Relaxed crystal structures

Ba4BiSc2O6 (I4/mmm), relaxed in r2SCAN:
{"group": "I4/mmm", "cell": {"a": 4.169, "c": 30.056}, "sites": [["Bi", "2a", 0, 0, 0], ["Ba", "4e", 0, 0, 0.4244], ["Ba", "4e", 0, 0, 0.2979], ["Sc", "4e", 0, 0, 0.1444], ["O", "8g", 0, 0.5, 0.1336], ["O", "4e", 0, 0, 0.21]]}

Ba5BiSc2O7 (P4/mmm), relaxed in r2SCAN:
{"group": "P4/mmm", "cell": {"a": 4.139, "c": 17.853}, "sites": [["Bi", "1a", 0, 0, 0], ["Ba", "2h", 0.5, 0.5, 0.1283], ["Ba", "2h", 0.5, 0.5, 0.3447], ["Ba", "1b", 0, 0, 0.5], ["Sc", "2g", 0, 0, 0.2442], ["O", "4i", 0, 0.5, 0.2261], ["O", "2g", 0, 0, 0.3546], ["O", "1d", 0.5, 0.5, 0.5]]}

Ra5BiSc2O7 (P4/mmm), relaxed in r2SCAN:
{"group": "P4/mmm", "cell": {"a": 4.201, "c": 18.477}, "sites": [["Bi", "1a", 0, 0, 0], ["Ra", "2h", 0.5, 0.5, 0.1279], ["Ra", "2h", 0.5, 0.5, 0.3438], ["Ra", "1b", 0, 0, 0.5], ["Sc", "2g", 0, 0, 0.2455], ["O", "4i", 0, 0.5, 0.2278], ["O", "2g", 0, 0, 0.3519], ["O", "1d", 0.5, 0.5, 0.5]]}

Ba20Bi3Sc8O28 (P4/mmm), relaxed in r2SCAN:
{"group": "P4/mmm", "cell": {"a": 8.289, "c": 17.645}, "sites": [["Bi", "2f", 0, 0.5, 0], ["Bi", "1c", 0.5, 0.5, 0], ["Ba", "8r", 0.2507, 0.2507, 0.1243], ["Ba", "8r", 0.2508, 0.2508, 0.343], ["Ba", "1b", 0, 0, 0.5], ["Ba", "2e", 0, 0.5, 0.5], ["Ba", "1d", 0.5, 0.5, 0.5], ["Sc", "2g", 0, 0, 0.2432], ["Sc", "4i", 0, 0.5, 0.2406], ["Sc", "2h", 0.5, 0.5, 0.2409], ["O", "8s", 0.2491, 0, 0.223], ["O", "8t", 0.2502, 0.5, 0.2234], ["O", "2g", 0, 0, 0.3541], ["O", "4i", 0, 0.5, 0.3526], ["O", "2h", 0.5, 0.5, 0.3529], ["O", "4k", 0.2505, 0.2505, 0.5]]}

Ba20Bi3Sc8O28 (Pmmm), relaxed in r2SCAN:
{"group": "Pmmm", "cell": {"a": 16.671, "b": 4.122, "c": 17.676}, "sites": [["Bi", "2i", 0.2353, 0, 0], ["Bi", "1b", 0.5, 0, 0], ["Ba", "4x", 0.1255, 0.5, 0.1282], ["Ba", "4x", 0.3734, 0.5, 0.1213], ["Ba", "4x", 0.1272, 0.5, 0.3457], ["Ba", "4x", 0.3766, 0.5, 0.3407], ["Ba", "1c", 0, 0, 0.5], ["Ba", "2j", 0.2544, 0, 0.5], ["Ba", "1d", 0.5, 0, 0.5], ["Sc", "2q", 0, 0, 0.2449], ["Sc", "4w", 0.2502, 0, 0.2414], ["Sc", "2s", 0.5, 0, 0.2391], ["O", "4w", 0.1239, 0, 0.2246], ["O", "4w", 0.3742, 0, 0.2249], ["O", "2r", 0, 0.5, 0.2221], ["O", "4x", 0.2483, 0.5, 0.2229], ["O", "2t", 0.5, 0.5, 0.2218], ["O", "2q", 0, 0, 0.355], ["O", "4w", 0.249, 0, 0.3532], ["O", "2s", 0.5, 0, 0.3517], ["O", "2l", 0.1255, 0.5, 0.5], ["O", "2l", 0.3754, 0.5, 0.5]]}
